Relaxed structures: amorphous Sn34Ga28Zn26Si12 oxide

A learned potential made each cell by melting and quenching, and DFT then relaxed it at 0 K.

A cell of the glass, with its volume free (Ga10O61Si5Sn13Zn10), relaxed in r2SCAN+rVV10:
99
Lattice="10.7381 0 0 0 10.7381 0 0 0 10.7381" pbc="T T T"
O 8.802 4.065 0.075
Sn 10.285 5.802 0.233
O 4.679 2.299 0.367
O 6.867 7.131 0.49
O 6.85 10.474 0.578
Si 8.165 0.718 0.655
Si 4.625 3.922 0.808
O 10.5 7.789 0.751
Zn 5.013 0.396 1.102
O 6.144 4.453 1.084
O 9.449 10.512 1.13
O 1.205 5.055 1.208
Sn 1.576 3.066 1.617
O 7.781 1.795 1.816
O 9.136 5.788 1.885
O 4.887 8.125 1.871
O 10.461 2.379 1.973
Sn 8.8 3.506 1.953
O 3.64 4.037 2.123
Ga 6.359 7.135 2.289
O 2.529 1.511 2.44
Zn 10.655 0.454 2.62
Sn 9.862 7.658 2.754
Zn 2.081 5.7 2.924
O 4.932 10.604 2.932
O 7.859 8.06 3
O 0.379 9.297 3.001
Sn 4.033 8.854 3.475
O 5.985 5.92 3.631
O 0.366 6.316 3.62
O 5.413 2.324 3.675
O 1.535 3.644 3.709
O 8.136 4.081 3.68
O 3.245 6.958 3.814
Sn 3.442 2.682 3.868
Zn 6.116 4.051 3.949
Ga 5.989 0.619 4.23
O 2.73 9.897 4.515
O 7.649 10.569 4.524
O 0.058 0.728 4.634
Ga 4.582 6.168 4.819
Ga 7.715 8.688 4.762
O 9.704 8.188 4.856
O 5.506 8.5 4.876
O 3.97 4.377 5.002
Sn 0.798 9.481 5.022
Si 8.437 4.039 5.301
Sn 0.714 2.637 5.411
O 9.461 2.778 5.412
O 2.605 1.964 5.591
Sn 0.067 6.406 5.582
Zn 8.938 0.738 5.659
O 6.923 3.823 5.802
O 5.221 0.504 5.92
O 9.076 5.401 5.885
O 1.525 7.752 5.91
Zn 3.306 0.115 6.207
O 0.911 4.555 6.236
O 7.515 7.969 6.449
Zn 2.878 4.521 6.589
O 4.861 6.447 6.628
O 1.475 10.326 6.813
O 9.742 10.028 6.896
Sn 5.592 8.319 6.963
O 7.847 1.459 7.165
Ga 6.228 0.673 7.467
O 10.4 6.98 7.531
O 3.923 9.338 7.537
Zn 6.664 3.442 7.639
O 0.01 1.626 7.653
Zn 8.906 8.419 7.729
Si 0.225 10.721 7.775
Zn 1.734 7.589 7.865
O 2.877 3.339 8.098
O 8.686 3.816 8.084
Ga 9.707 5.322 8.087
O 2.797 5.882 8.187
O 6.478 9.769 8.168
O 5.437 2.032 8.403
Ga 9.094 2.078 8.433
Ga 4.609 5.932 8.584
O 6.116 4.857 8.818
O 5.54 7.5 8.906
O 2.787 0.356 9.028
Si 3.406 9.578 9.124
Sn 3.659 2.049 9.337
O 0.408 5.027 9.338
O 0.206 10.179 9.276
Ga 2.176 4.507 9.435
O 2.371 8.41 9.439
O 8.832 6.256 9.504
O 8.45 8.876 9.577
O 8.525 1.355 9.975
Sn 6.479 8.88 10.082
O 3.925 4.807 10.337
O 4.603 9.805 10.264
O 2.014 2.832 10.429
Sn 7.256 5.353 10.35
Ga 9.965 9.304 10.514

A cell of the glass, with its volume free (Ga12O62Si4Sn13Zn10), relaxed in r2SCAN+rVV10:
101
Lattice="10.6677 0 0 0 10.6677 0 0 0 10.6677" pbc="T T T"
O 3.872 4.933 0.015
Ga 10.62 0.807 0.099
O 1.931 7.052 0.216
Ga 2.852 0.674 0.346
O 9.562 2.353 0.324
O 1.412 3.853 0.253
Ga 8.049 6.493 0.352
O 3.616 2.409 0.828
Sn 10.245 4.367 0.822
O 6.388 9.436 0.884
O 2.642 9.554 0.882
Sn 8.453 9.495 1.028
O 8.355 4.89 1.337
O 10.426 10.161 1.475
Sn 5.574 2.345 1.551
O 6.457 6.435 1.701
O 8.758 7.687 1.731
Sn 5.243 7.944 1.69
O 1.62 1.294 1.846
Ga 2.125 6.225 1.864
O 0.322 5.838 2.037
Zn 8.905 1.976 2.252
O 5.121 4.088 2.378
O 8.104 0.185 2.491
O 5.091 0.807 2.632
O 3.532 7.312 2.632
O 7.261 2.807 2.726
O 10.279 3.32 2.654
O 2.584 4.615 2.752
Sn 6.916 4.855 2.917
Sn 1.079 10.395 3.028
Zn 9.661 6.713 3.062
Sn 1.516 2.921 3.321
O 5.516 8.812 3.468
O 1.361 8.331 3.676
Sn 6.502 10.616 3.681
Ga 4.025 4.316 3.934
Ga 3.288 8.526 4.115
O 0.486 1.335 4.177
O 3.323 2.499 4.163
O 8.369 5.484 4.184
O 2.837 10.355 4.172
O 5.511 5.564 4.401
Zn 9.717 4.128 4.452
O 10.247 9.749 4.593
O 0.913 4.174 4.874
O 10.037 7.188 4.916
Zn 5.71 7.443 4.984
Si 0.404 8.41 5.056
O 7.856 0.498 5.248
Ga 3.799 1.025 5.221
O 5.371 10.644 5.372
O 5.88 3.107 5.537
O 7.33 8.297 5.545
O 3.938 7.832 5.647
Sn 9.88 0.752 5.695
O 9.234 2.703 5.751
O 3.444 4.724 5.782
Ga 8.514 6.691 5.919
O 1.185 8.47 6.423
Ga 1.713 4.662 6.466
Sn 5.346 4.766 6.47
Zn 7.298 2.403 6.562
O 7.023 5.874 6.712
Sn 6.867 9.986 6.689
O 9.769 5.43 6.884
O 3.526 1.361 7.025
O 0.549 0.62 7.112
Ga 9.745 3.628 7.364
Zn 3.17 7.442 7.376
O 8.749 10.064 7.495
O 0.863 3.498 7.657
O 1.706 6.109 7.683
O 6.482 0.965 7.839
O 8.719 7.557 7.798
O 4.777 6.275 7.906
Zn 1.803 1.854 7.99
Zn 1.284 9.743 7.992
Ga 6.74 7.061 8.139
O 6.101 8.799 8.118
O 8.342 2.937 8.199
O 5.502 3.772 8.264
Sn 10.575 6.596 8.395
Sn 4.838 1.862 8.583
Si 9.047 9.058 8.768
O 2.687 8.707 8.86
O 10.625 8.593 8.987
O 3.135 2.949 9.081
Ga 5.133 5.214 9.44
O 1.435 0.761 9.733
Zn 8.012 1.818 9.662
O 6.755 6.073 9.705
O 4.274 0.359 9.788
Zn 5.471 9.538 9.783
O 9.744 5.705 9.981
O 8.194 8.318 9.998
O 9.035 10.6 9.963
O 6.254 2.199 10.379
Si 2.807 8.324 10.442
O 4.428 7.916 10.529
Si 2.947 3.61 10.555

A cell of the glass, with its volume free (Ga10O61Si5Sn13Zn10), relaxed in r2SCAN+rVV10:
99
Lattice="10.7786 0 0 0 10.7786 0 0 0 10.7786" pbc="T T T"
Zn 0.205 2.66 0.201
O 0.714 4.527 0.202
O 3.254 6.916 0.227
O 9.939 7.037 0.38
Zn 3.321 8.803 0.471
O 6.579 6.692 0.582
Si 0.71 10.543 0.661
O 5.094 2.43 0.941
O 6.42 10.72 0.895
Si 6.471 1.529 1.048
O 0.947 1.249 1.274
Ga 10.058 4.994 1.328
Sn 6.189 8.764 1.349
O 8.202 9.015 1.291
O 9.662 3.176 1.595
O 0.311 9.556 1.894
Sn 9.715 8.048 2.187
O 4.345 9.258 2.212
Ga 6.703 5.971 2.305
O 8.588 6.01 2.418
O 7.075 2.107 2.468
O 5.513 4.767 2.774
Ga 8.863 2.3 2.918
O 6.386 7.67 3.103
O 5.054 0.857 3.212
Sn 5.188 2.904 3.155
O 10.761 5.069 3.185
O 0.695 7.493 3.19
Zn 1.063 1.3 3.268
Si 4.105 10.343 3.42
O 2.531 10.699 3.392
O 9.802 0.848 3.536
O 3.247 2.906 3.595
Zn 1.416 9.17 3.603
O 8.995 8.644 4.03
Ga 9.131 5.234 4.13
O 8.739 3.417 4.405
Ga 0.917 6.151 4.448
Ga 7.389 7.869 4.643
O 0.96 2.671 4.737
O 6.08 2.622 4.932
Si 2.431 3.393 4.886
O 2.374 5.049 4.897
O 4.699 9.871 4.893
Zn 6.013 0.638 5.133
O 7.836 6.101 5.067
Sn 9.478 10.402 5.107
O 0.684 10.046 5.198
O 3.799 7.305 5.317
O 7.511 10.287 5.582
O 10.396 5.152 5.789
Sn 10.001 3.165 5.938
O 1.026 7.268 6.014
O 9.539 1.259 6.425
O 3.147 3.155 6.354
O 6.657 7.938 6.376
O 5.339 5.013 6.55
Sn 3.484 5.81 6.556
Sn 4.511 8.65 6.562
Sn 6.063 3.222 6.815
O 9.603 9.289 6.883
O 5.534 1.285 7.029
Zn 7.38 5.986 6.977
Sn 1.049 9.139 6.983
O 8.088 3.561 7.273
O 2.975 9.676 7.31
Ga 0.189 6.267 7.437
O 0.413 2.933 7.514
Sn 7.708 9.325 7.515
O 1.908 5.259 7.784
Ga 2.115 3.404 7.921
O 5.658 9.657 7.887
O 4.113 7.13 7.991
Ga 10.456 1.266 8.073
O 9.222 6.162 8.107
O 0.936 0.03 8.165
Si 5.798 0.437 8.399
O 0.735 7.811 8.492
O 7.442 0.322 8.664
O 6.626 6.175 8.8
O 6.068 3.135 8.888
Zn 2.771 0.255 8.958
O 2.701 2.374 9.29
O 8.292 8.589 9.331
Sn 8.079 3.215 9.361
O 4.703 0.821 9.505
O 9.774 2.16 9.497
Zn 10.362 8.576 9.725
Sn 4.899 6.606 9.816
Ga 4.449 2.834 9.943
O 4.045 4.685 9.925
Sn 8.253 6.596 9.897
O 5.153 8.602 10.415
O 10.208 10.385 10.423
O 8.547 4.729 10.558
Zn 8.235 10.515 10.558
O 7.605 1.862 10.748
Zn 2.32 5.342 10.711
O 2.067 10.078 10.654

A cell of the glass, with its volume free (Ga10O61Si5Sn13Zn10), relaxed in r2SCAN+rVV10:
99
Lattice="10.7804 0 0 0 10.7804 0 0 0 10.7804" pbc="T T T"
Zn 10.554 1.255 0.039
O 1.196 7.03 0.114
Zn 8.108 10.653 0.074
O 3.153 0.88 0.216
Ga 6.172 3.416 0.203
Zn 10.452 5.853 0.237
O 9.505 7.625 0.202
O 4.365 3.756 0.315
O 3.948 6.595 0.414
Zn 0.015 8.996 0.711
O 7.113 6.98 0.903
Sn 5.152 0.17 1
O 2.145 3.632 1.391
O 9.539 10.403 1.405
Sn 3.027 8.05 1.454
O 9.494 4.837 1.591
Sn 3.585 5.064 1.64
O 0.041 2.158 1.74
O 6.687 4.067 1.824
Ga 7.778 5.545 1.848
O 6.88 10.178 1.764
O 4.004 9.749 2.139
O 1.318 8.958 2.225
O 2.322 6.398 2.472
O 4.993 1.457 2.595
O 8.164 1.892 2.561
Zn 6.826 8.135 2.657
Ga 1.587 2.447 2.817
Sn 9.591 3.274 2.866
O 5.052 7.426 2.858
Sn 8.457 10.742 3.102
Zn 6.47 2.649 3.154
O 2.164 0.752 3.289
O 7.828 6.378 3.443
O 4.565 4.975 3.472
Sn 4.039 0.259 3.973
O 2.63 3.437 4.022
Sn 1.016 9.949 3.951
Si 4.847 6.476 4.13
O 7.943 9.004 4.08
Zn 1.685 6.708 4.158
O 10.136 0.215 4.273
O 0.282 2.872 4.27
O 8.751 3.881 4.562
O 7.233 0.615 4.776
O 0.556 8.207 4.805
O 5.188 9.582 4.821
Ga 4.288 3.534 4.865
O 6.231 3.546 4.949
O 3.526 7.049 4.953
Sn 7.703 5.427 5.204
O 2.688 9.938 5.196
O 4.529 1.689 5.338
O 5.932 6.34 5.312
Ga 1.525 3.957 5.485
O 0.789 5.634 5.457
Zn 10.142 1.812 5.673
Sn 7.016 9.588 5.796
Sn 6.59 1.931 6.154
Ga 10.743 7.172 6.163
Sn 3.94 8.593 6.153
O 3.323 4.273 6.27
O 8.958 6.705 6.261
O 8.512 1.771 6.897
O 0.814 3.074 6.999
O 5.798 8.446 7.018
O 10.649 0.48 7.202
O 7.729 4.768 7.224
O 5.9 0.358 7.292
O 8.348 9.888 7.277
O 2.964 7.937 7.68
Si 9.117 0.47 7.786
O 5.959 2.909 7.816
Zn 1.383 1.346 7.972
Ga 3.731 4.452 8.032
O 0.119 7.257 7.996
Ga 9.077 6.066 8.064
Si 6.566 4.404 8.314
O 5.259 5.347 8.329
O 2.86 0.198 8.501
Ga 0.68 3.998 8.623
Sn 4.866 1.187 8.768
O 3.55 2.726 8.833
O 2.177 5.172 8.798
Zn 6.097 9.016 8.761
O 7.785 6.799 9.072
Sn 1.87 7.209 9.08
O 10.062 4.965 9.216
O 9.062 0.769 9.399
O 1.045 2.513 9.711
O 7.235 4.174 9.757
O 5.025 10.229 9.849
Si 2.439 10.467 10.026
O 7.426 9.069 10.081
O 2.835 8.917 10.337
O 0.836 10.467 10.274
Si 7.985 7.604 10.445
O 6.035 1.613 10.546
Ga 2.752 2.735 10.616

A cell of the glass, with its volume free (Ga12O62Si4Sn13Zn10), relaxed in r2SCAN+rVV10:
101
Lattice="10.8488 0 0 0 10.8488 0 0 0 10.8488" pbc="T T T"
O 0.234 9.269 0.226
O 10.117 1 0.267
Sn 2.231 6.262 0.288
O 5.495 1.748 0.441
O 6.208 4.93 0.391
O 8.445 6.831 0.706
Sn 4.699 8.396 0.669
O 2.557 0.923 0.832
Zn 9.179 10.216 0.765
O 8.059 3.053 0.913
Ga 8.152 4.989 1.012
O 4.025 6.517 1.26
O 7.509 0.144 1.505
Si 0.469 3.798 1.517
O 1.903 4.673 1.727
O 10.109 4.865 1.81
Si 0.484 8.788 1.754
O 0.937 7.2 1.854
O 6.2 8.123 2.105
Sn 6.893 1.906 2.19
Sn 5.425 5.247 2.212
O 4.223 9.69 2.21
O 9.796 8.921 2.364
Ga 2.769 10.824 2.424
O 0.43 2.525 2.462
O 7.316 5.407 2.723
O 1.395 9.702 2.655
O 5.414 3.23 2.772
Zn 7.862 7.327 2.8
Ga 10.749 6.144 3.043
Sn 5.951 9.656 3.395
Ga 2.609 4.916 3.543
O 5.884 0.79 3.553
Ga 9.957 2.031 3.63
O 9.71 0.273 3.745
O 8.195 2.657 3.701
O 4.255 5.78 3.736
O 3.052 1.012 3.852
O 9.3 6.641 3.916
Si 9.434 9.574 3.902
O 7.844 9.192 3.986
Ga 4.553 2.116 4.1
O 1.054 5.487 4.299
O 3.235 3.509 4.523
O 10.36 8.804 4.959
Zn 2.012 2.086 5.089
O 0.112 2.624 5.054
O 5.188 9.036 5.128
Ga 7.836 3.251 5.487
Zn 4.401 5.048 5.593
Ga 8.9 6.141 5.633
O 6.133 3.935 5.791
O 4.924 1.623 5.864
O 7.328 6.971 5.871
O 2.934 6.505 5.992
O 9.067 4.42 6.159
Zn 1.124 5.848 6.256
Sn 3.962 8.087 6.356
O 8.482 1.776 6.55
Sn 10.518 1.881 6.81
Ga 10.38 8.887 6.789
O 3.282 9.863 6.841
Zn 4.956 10.833 6.786
O 10.834 10.762 6.809
O 10.246 6.775 6.911
O 1.791 1.694 6.97
O 3.622 4.098 7.187
Sn 5.216 2.939 7.337
Sn 7.107 8.12 7.408
Ga 1.749 10.684 7.435
O 8.754 9.287 7.49
Zn 7.931 0.235 7.672
O 5.218 7.247 7.667
O 6.336 9.93 7.689
O 1.093 8.707 7.845
O 0.806 4.67 7.859
O 4.891 1.308 8.462
Ga 2.426 4.04 8.575
O 6.023 4.131 8.697
Sn 10.112 5.777 8.735
O 10.568 2.062 8.772
O 8.219 6.978 8.909
Zn 5.183 5.845 9.246
O 7.696 1.331 9.346
O 1.978 10.725 9.343
O 2.66 2.506 9.63
Ga 1.311 8.77 9.649
O 3.236 5.323 9.693
O 8.993 4.514 9.827
O 0.596 6.728 9.929
Sn 9.118 2.489 10.102
Sn 3.974 0.938 10.184
O 6.046 7.446 10.238
Sn 1.059 1.448 10.336
Zn 6.12 3.225 10.322
Si 7.693 7.626 10.358
O 8.009 9.203 10.409
O 4.953 10.038 10.369
Zn 6.768 10.806 10.446
O 2.805 8.158 10.604
O 0.412 3.382 10.819

A cell of the glass, with its volume free (Ga10O61Si5Sn13Zn10), relaxed in r2SCAN+rVV10:
99
Lattice="10.5886 0 0 0 10.5886 0 0 0 10.5886" pbc="T T T"
Zn 8.1 9.293 0.029
O 0.307 1.628 0.224
O 5.217 3.839 0.208
O 2.628 5.242 0.629
O 2.253 0.208 0.735
Zn 7.195 3.598 0.699
Zn 4.867 5.751 0.737
O 10.397 5.151 0.773
O 5.27 9.497 0.874
Sn 5.766 0.835 1.082
Si 7.619 6.429 1.154
O 8.668 7.657 1.192
Ga 3.428 3.642 1.35
Sn 0.398 10.2 1.316
O 6.156 7.052 1.395
Zn 0.138 3.386 1.519
Zn 0.984 6.526 1.485
O 4.225 1.894 1.964
O 7.057 2.113 1.961
O 9.021 10.239 2.046
O 7.75 5.066 2.051
O 0.462 8.392 2.179
O 1.898 3.095 2.306
Ga 5.903 8.593 2.504
O 4.391 5.033 2.562
Ga 8.439 1.247 2.864
O 4.202 7.872 2.93
Ga 9.206 8.397 2.915
O 9.446 2.857 2.994
O 6.164 10.408 3.013
O 0.653 0.597 3.088
Sn 2.591 1.378 3.052
O 2.159 6.311 3.145
Si 3.789 6.316 3.333
O 10.086 5.826 3.469
O 7.477 8.111 3.539
O 2.788 10.102 3.728
Sn 8.638 4.528 3.819
Ga 0.976 9.788 4.45
O 10.178 8.461 4.585
O 8.317 0.625 4.698
Sn 0.924 6.556 4.692
Ga 3.707 8.839 4.712
O 2.89 2.188 4.913
O 7.219 5.399 4.934
O 4.26 6.502 4.891
O 5.496 1.669 4.956
Sn 6.436 10.544 5.074
Zn 6.819 7.294 5.191
O 5.476 8.809 5.191
O 2.002 8.206 5.317
O 8.398 3.251 5.551
Si 4.3 2.425 5.67
O 2.074 5.073 5.739
O 0.457 0.327 5.837
O 4.889 3.941 5.851
Sn 9.525 1.619 6.099
O 10.314 6.133 6.227
O 3.257 10.071 6.397
Zn 9.74 8.061 6.502
Sn 6.952 4.274 6.629
Sn 3.891 5.576 6.585
O 0.416 2.854 6.677
O 7.872 7.996 6.7
Zn 1.838 1.371 6.813
Ga 0.65 4.644 6.878
O 6.167 0.052 7.097
O 3.907 1.947 7.245
O 5.856 5.982 7.272
Ga 2.422 8.761 7.42
O 2.803 6.948 7.611
Ga 4.44 0.115 7.77
O 8.36 5.163 7.834
O 0.582 8.673 7.811
O 8.851 1.102 7.855
O 6.355 3.029 8.083
O 3.514 4.538 8.301
Sn 7.39 6.941 8.315
Zn 6.998 1.089 8.509
O 1.772 0.781 8.664
O 0.758 4.97 8.699
O 3.744 9.32 8.773
Sn 4.546 2.993 9.05
O 9.439 7.189 9.074
Si 0.087 8.228 9.308
Sn 2.489 5.98 9.402
O 6.73 8.447 9.398
O 5.068 1.111 9.586
Sn 9.498 5.044 9.591
Zn 9.297 1.512 9.685
O 4.292 6.838 9.892
Ga 4.926 8.534 9.93
Si 1.858 1.327 10.148
O 1.296 7.501 10.117
O 10.119 9.524 10.141
O 2.82 2.653 10.227
O 8.737 3.297 10.161
O 7.566 5.807 10.213
O 7.543 0.542 10.376
